Relaxed structures: Pm-3m TiTc(111) on P-6m2 WC(11-20)

6 cells of TiTc(111) on 7 of WC(11-20), with [1-21] along [1-10-2]; the film is strained by +1.6% and −0.9% in the plane and −0.3% along its normal. The learned potential PET-MAD placed the film on the substrate, for up to three pairs of terminations. DFT then relaxed up to 6 Å on each side of the interface, with the rest of the substrate held and the rest of the film rigid, and the same atoms of each slab alone.

The interface (56 C, 42 Tc, 42 Ti and 56 W atoms), relaxed in r2SCAN+rVV10:
196
Lattice="-5.6658 5.0315 0 -8.4986 -10.0629 0 0 0 35.84" pbc="T T F"
W -8.499 -7.64 6.53
W -11.332 -2.609 6.53
W -8.499 -2.609 6.53
W -5.666 -2.609 6.53
W -2.833 -2.609 6.53
W -5.666 2.423 6.53
W -2.833 2.423 6.53
C -12.747 -4.07 6.563
C -9.914 -4.07 6.563
C -7.081 -4.07 6.563
C -4.248 -4.07 6.563
C -7.081 0.961 6.563
C -4.248 0.961 6.563
C -1.415 0.961 6.563
W -8.498 -10.057 7.827
W -11.331 -5.025 7.827
W -8.498 -5.025 7.827
W -5.665 -5.025 7.827
W -8.498 0.006 7.827
W -5.665 0.006 7.827
W -2.832 0.006 7.827
C -9.916 -6.698 7.858
C -7.083 -6.698 7.858
C -9.916 -1.667 7.858
C -7.083 -1.667 7.858
C -4.25 -1.667 7.858
C -1.417 -1.667 7.858
C -4.25 3.365 7.858
W -11.331 -7.537 9.328
W -8.499 -7.537 9.328
C -12.75 -4.196 9.328
C -9.917 -4.196 9.328
C -7.084 -4.196 9.328
C -4.251 -4.196 9.328
W -11.331 -2.506 9.328
W -8.499 -2.506 9.328
W -5.666 -2.506 9.328
W -2.833 -2.506 9.328
C -7.084 0.836 9.328
C -4.251 0.836 9.328
C -1.418 0.836 9.328
W -5.666 2.526 9.328
C -9.917 -6.712 10.777
C -7.084 -6.712 10.777
W -11.33 -5.032 10.773
W -8.498 -5.032 10.773
W -5.665 -5.032 10.773
C -9.917 -1.68 10.777
C -7.084 -1.681 10.777
C -4.251 -1.681 10.777
C -1.419 -1.68 10.777
W -8.498 0 10.773
W -5.665 0 10.773
W -2.832 0 10.773
C -4.251 3.351 10.777
W -5.665 5.031 10.773
W -8.502 -7.547 12.228
C -12.751 -4.192 12.224
C -9.914 -4.189 12.221
C -7.083 -4.182 12.22
C -4.245 -4.184 12.221
W -11.333 -2.517 12.22
W -8.498 -2.51 12.231
W -5.665 -2.513 12.231
W -2.833 -2.513 12.233
C -7.082 0.844 12.224
C -4.244 0.84 12.224
C -1.414 0.84 12.228
W -5.666 2.514 12.231
W -2.833 2.513 12.235
C -9.914 -6.706 13.688
C -7.089 -6.697 13.662
W -11.339 -5.035 13.674
W -8.505 -5.02 13.663
W -5.663 -5.016 13.664
C -9.903 -1.662 13.673
C -7.084 -1.666 13.691
C -4.242 -1.68 13.69
C -1.42 -1.675 13.692
W -8.498 0.011 13.679
W -5.666 -0.002 13.662
W -2.825 -0.002 13.683
C -4.247 3.345 13.692
W -5.668 5.026 13.683
W -8.502 -7.537 15.131
C -9.93 -4.181 15.12
C -4.238 -4.181 15.123
C -7.075 -4.147 15.127
W -11.33 -2.505 15.067
W -5.655 -2.493 15.146
C -7.105 0.83 15.148
C -4.212 0.82 15.139
C -1.408 0.841 15.148
W -5.667 2.511 15.127
C -12.776 -4.22 15.153
W -8.49 -2.464 15.171
W -2.832 -2.503 15.179
W -2.83 2.511 15.171
C -7.049 -6.651 16.46
C -9.889 -6.6 16.488
W -8.5 -4.98 16.495
W -5.702 -5.017 16.509
C -9.89 -1.535 16.535
W -5.62 -0.068 16.486
W -11.392 -5.077 16.561
C -7.123 -1.573 16.638
C -4.206 -1.62 16.558
C -1.405 -1.644 16.594
W -2.835 0.022 16.616
C -4.313 3.278 16.635
W -5.659 4.941 16.602
W -8.495 0.079 16.669
Tc -9.805 -8.171 17.715
Tc -11.133 -2.76 17.669
Tc -5.839 1.999 17.78
Tc -4.572 -3.037 17.876
Tc -8.479 -2.403 18.059
Tc -7.471 -6.466 18.458
Ti -2.326 -1.997 18.603
Ti -3.564 2.648 18.648
Ti -6.409 -1.115 18.864
Ti -4.769 -5.527 19.045
Ti -9.587 -4.861 18.998
Ti -13.181 -4.054 19.06
Tc -6.962 -3.926 19.274
Tc -4.061 -0.196 19.395
Tc -8.225 0.513 19.614
Tc -5.492 3.875 19.796
Tc -9.598 -7.242 19.946
Tc -11.019 -2.939 20.039
Ti -4.474 -2.842 20.594
Ti -1.748 0.437 20.556
Ti -5.922 1.406 20.564
Ti -8.623 -2.06 20.762
Ti -7.247 -6.251 20.923
Ti -11.596 -5.494 20.887
Tc -2.167 -2.002 21.447
Tc -6.342 -1.186 21.477
Tc -3.561 2.135 21.469
Tc -7.797 -8.786 21.612
Tc -4.891 -5.393 21.563
Tc -9.156 -4.605 21.565
Ti -6.79 -3.708 22.437
Ti -4.026 -0.353 22.386
Ti -8.234 0.501 22.416
Ti -9.695 -7.127 22.542
Ti -5.492 3.802 22.483
Ti -11.034 -2.909 22.559
Tc -7.316 -6.255 23.334
Tc -11.565 -5.417 23.334
Tc -4.483 -2.901 23.334
Tc -8.732 -2.062 23.334
Tc -1.65 0.453 23.334
Tc -5.899 1.292 23.334
Ti -7.788 -8.771 24.223
Ti -4.955 -5.417 24.223
Ti -9.204 -4.578 24.223
Ti -2.122 -2.062 24.223
Ti -6.372 -1.224 24.223
Ti -3.539 2.131 24.223
Tc -9.685 -7.103 25.099
Tc -6.852 -3.749 25.099
Tc -11.101 -2.91 25.099
Tc -4.019 -0.395 25.099
Tc -8.268 0.444 25.099
Tc -5.436 3.798 25.099
Ti -7.327 -6.273 25.954
Ti -11.577 -5.434 25.954
Ti -4.495 -2.918 25.954
Ti -8.744 -2.08 25.954
Ti -1.662 0.436 25.954
Ti -5.911 1.274 25.954
Tc -7.805 -8.794 26.881
Tc -4.973 -5.44 26.881
Tc -9.222 -4.602 26.881
Tc -2.14 -2.086 26.881
Tc -6.389 -1.247 26.881
Tc -3.556 2.107 26.881
Ti -9.701 -7.122 27.745
Ti -6.868 -3.768 27.745
Ti -11.117 -2.929 27.745
Ti -4.035 -0.414 27.745
Ti -8.284 0.425 27.745
Ti -5.451 3.779 27.745
Tc -7.349 -6.29 28.536
Tc -11.598 -5.451 28.536
Tc -4.516 -2.935 28.536
Tc -8.765 -2.097 28.536
Tc -1.683 0.419 28.536
Tc -5.932 1.257 28.536
Ti -7.828 -8.812 29.338
Ti -4.995 -5.458 29.338
Ti -9.244 -4.619 29.338
Ti -2.162 -2.104 29.338
Ti -6.412 -1.265 29.338
Ti -3.579 2.089 29.338

The strained slab of Pm-3m TiTc(111) alone (42 Tc and 42 Ti atoms), relaxed in r2SCAN+rVV10:
84
Lattice="-5.6658 5.0315 0 -8.4986 -10.0629 0 0 0 25.6" pbc="T T F"
Tc -6.926 -5.987 7.301
Tc -11.377 -4.553 7.315
Tc -4.294 -2.038 7.314
Tc -8.946 -1.661 7.313
Tc -1.863 0.853 7.311
Tc -5.508 1.56 7.303
Ti -7.854 -8.309 7.983
Ti -4.803 -4.713 7.999
Ti -8.94 -4.18 7.996
Ti -1.856 -1.665 7.996
Ti -6.435 -0.762 7.986
Ti -3.385 2.832 8.001
Tc -10.983 -2.385 8.46
Tc -3.896 0.128 8.459
Tc -9.556 -6.572 8.767
Tc -6.721 -3.215 8.767
Tc -8.14 0.974 8.766
Tc -5.303 4.332 8.766
Ti -7.188 -5.748 9.733
Ti -11.446 -4.88 9.73
Ti -4.363 -2.366 9.73
Ti -8.635 -1.553 9.738
Ti -1.552 0.963 9.739
Ti -5.769 1.797 9.732
Tc -7.674 -8.26 10.556
Tc -4.836 -4.901 10.566
Tc -9.081 -4.072 10.564
Tc -1.999 -1.556 10.563
Tc -6.257 -0.714 10.557
Tc -3.419 2.647 10.566
Ti -9.562 -6.587 11.485
Ti -6.729 -3.234 11.485
Ti -10.984 -2.393 11.463
Ti -3.902 0.123 11.463
Ti -8.145 0.96 11.485
Ti -5.313 4.313 11.484
Tc -7.207 -5.757 12.351
Tc -11.456 -4.919 12.351
Tc -4.374 -2.403 12.351
Tc -8.623 -1.565 12.351
Tc -1.541 0.951 12.351
Tc -5.79 1.79 12.351
Ti -7.679 -8.273 13.24
Ti -4.846 -4.919 13.24
Ti -9.095 -4.08 13.24
Ti -2.013 -1.565 13.24
Ti -6.262 -0.726 13.24
Ti -3.429 2.628 13.24
Tc -9.576 -6.605 14.116
Tc -6.743 -3.251 14.116
Tc -10.992 -2.412 14.116
Tc -3.91 0.103 14.116
Tc -8.159 0.942 14.116
Tc -5.326 4.296 14.116
Ti -7.218 -5.775 14.972
Ti -11.468 -4.936 14.972
Ti -4.385 -2.421 14.972
Ti -8.635 -1.582 14.972
Ti -1.552 0.934 14.972
Ti -5.802 1.772 14.972
Tc -7.696 -8.297 15.898
Tc -4.863 -4.942 15.898
Tc -9.113 -4.104 15.898
Tc -2.03 -1.588 15.898
Tc -6.28 -0.749 15.898
Tc -3.447 2.605 15.898
Ti -9.592 -6.624 16.762
Ti -6.759 -3.27 16.762
Ti -11.008 -2.431 16.762
Ti -3.926 0.084 16.762
Ti -8.175 0.923 16.762
Ti -5.342 4.277 16.762
Tc -7.239 -5.792 17.553
Tc -11.489 -4.953 17.553
Tc -4.406 -2.438 17.553
Tc -8.656 -1.599 17.553
Tc -1.574 0.917 17.553
Tc -5.823 1.755 17.553
Ti -7.719 -8.314 18.355
Ti -4.886 -4.96 18.355
Ti -9.135 -4.122 18.355
Ti -2.053 -1.606 18.355
Ti -6.302 -0.767 18.355
Ti -3.469 2.587 18.355

The interface (56 C, 42 Tc, 42 Ti and 56 W atoms), relaxed in r2SCAN+rVV10:
196
Lattice="-5.6658 5.0315 0 -8.4986 -10.0629 0 0 0 35.84" pbc="T T F"
W -8.499 -7.64 6.534
W -11.332 -2.609 6.534
W -8.499 -2.609 6.534
W -5.666 -2.609 6.534
W -2.833 -2.609 6.534
W -5.666 2.423 6.534
W -2.833 2.423 6.534
C -12.747 -4.07 6.567
C -9.914 -4.07 6.567
C -7.081 -4.07 6.567
C -4.248 -4.07 6.567
C -7.081 0.961 6.567
C -4.248 0.961 6.567
C -1.415 0.961 6.567
W -8.498 -10.057 7.831
W -11.331 -5.025 7.831
W -8.498 -5.025 7.831
W -5.665 -5.025 7.831
W -8.498 0.006 7.831
W -5.665 0.006 7.831
W -2.832 0.006 7.831
C -9.916 -6.698 7.862
C -7.083 -6.698 7.862
C -9.916 -1.667 7.862
C -7.083 -1.667 7.862
C -4.25 -1.667 7.862
C -1.417 -1.667 7.862
C -4.25 3.365 7.862
W -11.331 -7.537 9.332
W -8.499 -7.537 9.332
C -12.75 -4.196 9.332
C -9.917 -4.196 9.332
C -7.084 -4.196 9.332
C -4.251 -4.196 9.332
W -11.331 -2.506 9.332
W -8.499 -2.506 9.332
W -5.666 -2.506 9.332
W -2.833 -2.506 9.332
C -7.084 0.836 9.332
C -4.251 0.836 9.332
C -1.418 0.836 9.332
W -5.666 2.526 9.332
C -9.917 -6.712 10.781
C -7.084 -6.712 10.781
W -11.33 -5.032 10.777
W -8.498 -5.032 10.777
W -5.665 -5.032 10.777
C -9.917 -1.68 10.781
C -7.084 -1.681 10.781
C -4.251 -1.681 10.781
C -1.419 -1.68 10.781
W -8.498 0 10.777
W -5.665 0 10.777
W -2.832 0 10.777
C -4.251 3.351 10.781
W -5.665 5.031 10.777
W -8.502 -7.55 12.227
C -12.748 -4.191 12.22
C -9.917 -4.187 12.217
C -7.075 -4.18 12.215
C -4.243 -4.18 12.227
W -11.333 -2.517 12.227
W -8.498 -2.512 12.226
W -5.662 -2.506 12.239
W -2.831 -2.509 12.248
C -7.078 0.845 12.237
C -4.252 0.84 12.239
C -1.42 0.841 12.225
W -5.667 2.516 12.246
W -2.837 2.513 12.239
W -8.498 -5.038 13.645
W -8.5 -10.059 13.666
C -9.926 -6.712 13.688
C -7.079 -6.714 13.672
W -11.332 -5.039 13.663
W -5.662 -5.028 13.654
C -9.918 -1.673 13.68
C -7.071 -1.664 13.684
C -4.247 -1.667 13.715
W -8.499 0.008 13.676
W -5.664 0.014 13.703
W -2.833 0.004 13.685
C -4.255 3.346 13.703
C -7.075 3.352 13.716
W -8.5 -7.549 15.13
C -12.745 -4.186 15.099
C -9.916 -4.233 15.123
C -7.072 -4.177 15.077
W -11.339 -2.527 15.136
W -8.503 -2.521 15.101
C -1.406 0.865 15.123
C -4.26 -4.17 15.151
W -5.663 -2.496 15.168
W -2.825 -2.498 15.197
C -4.249 0.844 15.181
C -7.08 0.865 15.173
W -5.656 2.532 15.202
W -2.844 2.523 15.18
W -8.469 -10.017 16.523
W -8.453 -5.138 16.466
W -5.74 -5.052 16.498
W -8.503 -0.039 16.519
C -7.053 -6.8 16.588
W -11.336 -5.042 16.566
C -9.994 -1.671 16.613
C -7.117 -1.655 16.552
C -1.327 -1.565 16.626
W -5.674 0.043 16.64
W -2.785 -0.004 16.555
C -4.245 3.449 16.615
C -9.948 -6.734 16.711
C -4.226 -1.597 16.713
Ti -8.634 -2.831 17.764
Ti -8.498 -7.807 17.999
Tc -11.418 -2.782 18.032
Ti -2.488 -2.568 18.032
Ti -3.068 2.311 18.033
Ti -5.85 -2.306 18.071
Tc -5.516 3.293 18.441
Tc -9.685 -5.464 18.597
Ti -10.149 -0.588 18.66
Tc -3.975 -0.644 18.833
Tc -6.764 -4.305 18.935
Tc -7.908 0.068 19.045
Ti -1.645 0.109 19.601
Ti -11.856 -5.406 19.745
Ti -5.702 1.088 19.705
Ti -7.233 -6.443 20.075
Ti -4.308 -3.21 20.18
Ti -8.549 -2.363 20.254
Tc -7.822 -8.933 20.592
Tc -3.46 1.932 20.584
Tc -1.997 -2.299 20.656
Tc -6.201 -1.526 20.765
Tc -9.151 -4.797 20.863
Tc -4.822 -5.675 20.975
Ti -9.677 -7.343 21.542
Ti -5.399 3.576 21.578
Ti -11.07 -3.178 21.673
Ti -3.902 -0.592 21.65
Ti -8.038 0.237 21.738
Ti -6.722 -4.01 21.793
Tc -11.537 -5.652 22.448
Tc -1.568 0.223 22.444
Tc -5.771 1.057 22.481
Tc -7.266 -6.523 22.553
Tc -4.357 -3.137 22.605
Tc -8.617 -2.324 22.615
Ti -7.698 -9.025 23.429
Ti -4.865 -5.67 23.429
Ti -9.114 -4.832 23.429
Ti -2.032 -2.316 23.429
Ti -6.281 -1.478 23.429
Ti -3.448 1.877 23.429
Tc -9.586 -7.348 24.318
Tc -6.753 -3.993 24.318
Tc -11.003 -3.155 24.318
Tc -3.921 -0.639 24.318
Tc -8.17 0.2 24.318
Tc -5.337 3.554 24.318
Ti -7.23 -6.518 25.21
Ti -11.479 -5.679 25.21
Ti -4.397 -3.164 25.21
Ti -8.646 -2.325 25.21
Ti -1.564 0.191 25.21
Ti -5.813 1.029 25.21
Tc -7.71 -9.043 26.094
Tc -4.877 -5.688 26.094
Tc -9.126 -4.85 26.094
Tc -2.044 -2.334 26.094
Tc -6.293 -1.496 26.094
Tc -3.461 1.859 26.094
Ti -9.601 -7.37 26.925
Ti -6.768 -4.016 26.925
Ti -11.018 -3.177 26.925
Ti -3.935 -0.662 26.925
Ti -8.185 0.177 26.925
Ti -5.352 3.531 26.925
Tc -7.247 -6.535 28
Tc -11.496 -5.697 28
Tc -4.414 -3.181 28
Tc -8.663 -2.342 28
Tc -1.581 0.173 28
Tc -5.83 1.012 28
Ti -7.723 -9.056 28.665
Ti -4.891 -5.702 28.665
Ti -9.14 -4.863 28.665
Ti -2.058 -2.347 28.665
Ti -6.307 -1.509 28.665
Ti -3.474 1.845 28.665
Tc -9.604 -7.371 29.329
Tc -6.772 -4.017 29.329
Tc -11.021 -3.178 29.329
Tc -3.939 -0.662 29.329
Tc -8.188 0.176 29.329
Tc -5.355 3.53 29.329

The strained slab of Pm-3m TiTc(111) alone (42 Tc and 42 Ti atoms), relaxed in r2SCAN+rVV10:
84
Lattice="-5.6658 5.0315 0 -8.4986 -10.0629 0 0 0 25.6" pbc="T T F"
Ti -7.39 -8.746 7.32
Ti -4.557 -5.394 7.32
Ti -8.806 -4.557 7.32
Ti -1.724 -2.04 7.32
Ti -5.973 -1.202 7.32
Ti -3.143 2.153 7.32
Tc -9.295 -7.067 8.029
Tc -6.462 -3.714 8.029
Tc -10.711 -2.875 8.029
Tc -3.629 -0.359 8.029
Tc -7.878 0.479 8.029
Tc -5.046 3.834 8.029
Ti -6.936 -6.239 8.899
Ti -11.186 -5.4 8.899
Ti -4.104 -2.885 8.899
Ti -8.353 -2.046 8.899
Ti -1.271 0.47 8.899
Ti -5.521 1.308 8.899
Tc -7.412 -8.759 9.742
Tc -4.579 -5.405 9.742
Tc -8.828 -4.567 9.742
Tc -1.746 -2.051 9.742
Tc -5.995 -1.213 9.742
Tc -3.163 2.142 9.742
Ti -9.305 -7.081 10.65
Ti -10.722 -2.888 10.65
Ti -3.64 -0.372 10.65
Ti -5.056 3.821 10.65
Ti -6.472 -3.726 10.65
Ti -7.889 0.466 10.65
Tc -6.952 -6.249 11.516
Tc -11.202 -5.41 11.516
Tc -4.12 -2.894 11.516
Tc -8.369 -2.056 11.516
Tc -1.287 0.46 11.516
Tc -5.536 1.298 11.516
Ti -7.426 -8.775 12.408
Ti -4.593 -5.421 12.408
Ti -8.843 -4.583 12.408
Ti -1.76 -2.067 12.408
Ti -6.01 -1.228 12.408
Ti -3.177 2.126 12.408
Tc -9.315 -7.098 13.297
Tc -6.482 -3.744 13.297
Tc -10.731 -2.905 13.297
Tc -3.649 -0.39 13.297
Tc -7.898 0.449 13.297
Tc -5.066 3.803 13.297
Ti -6.958 -6.269 14.189
Ti -11.208 -5.43 14.189
Ti -4.125 -2.914 14.189
Ti -8.375 -2.076 14.189
Ti -1.293 0.44 14.189
Ti -5.542 1.278 14.189
Tc -7.438 -8.793 15.073
Tc -4.606 -5.439 15.073
Tc -8.855 -4.601 15.073
Tc -1.773 -2.085 15.073
Tc -6.022 -1.246 15.073
Tc -3.189 2.108 15.073
Ti -9.33 -7.121 15.904
Ti -6.497 -3.767 15.904
Ti -10.746 -2.928 15.904
Ti -3.664 -0.412 15.904
Ti -7.913 0.426 15.904
Ti -5.08 3.781 15.904
Tc -6.975 -6.286 16.979
Tc -11.224 -5.447 16.979
Tc -4.142 -2.932 16.979
Tc -8.392 -2.093 16.979
Tc -1.309 0.423 16.979
Tc -5.559 1.261 16.979
Ti -7.452 -8.807 17.645
Ti -4.619 -5.452 17.645
Ti -8.868 -4.614 17.645
Ti -1.786 -2.098 17.645
Ti -6.036 -1.26 17.645
Ti -3.203 2.095 17.645
Tc -9.333 -7.122 18.308
Tc -6.5 -3.768 18.308
Tc -10.749 -2.929 18.308
Tc -3.667 -0.413 18.308
Tc -7.917 0.425 18.308
Tc -5.084 3.78 18.308
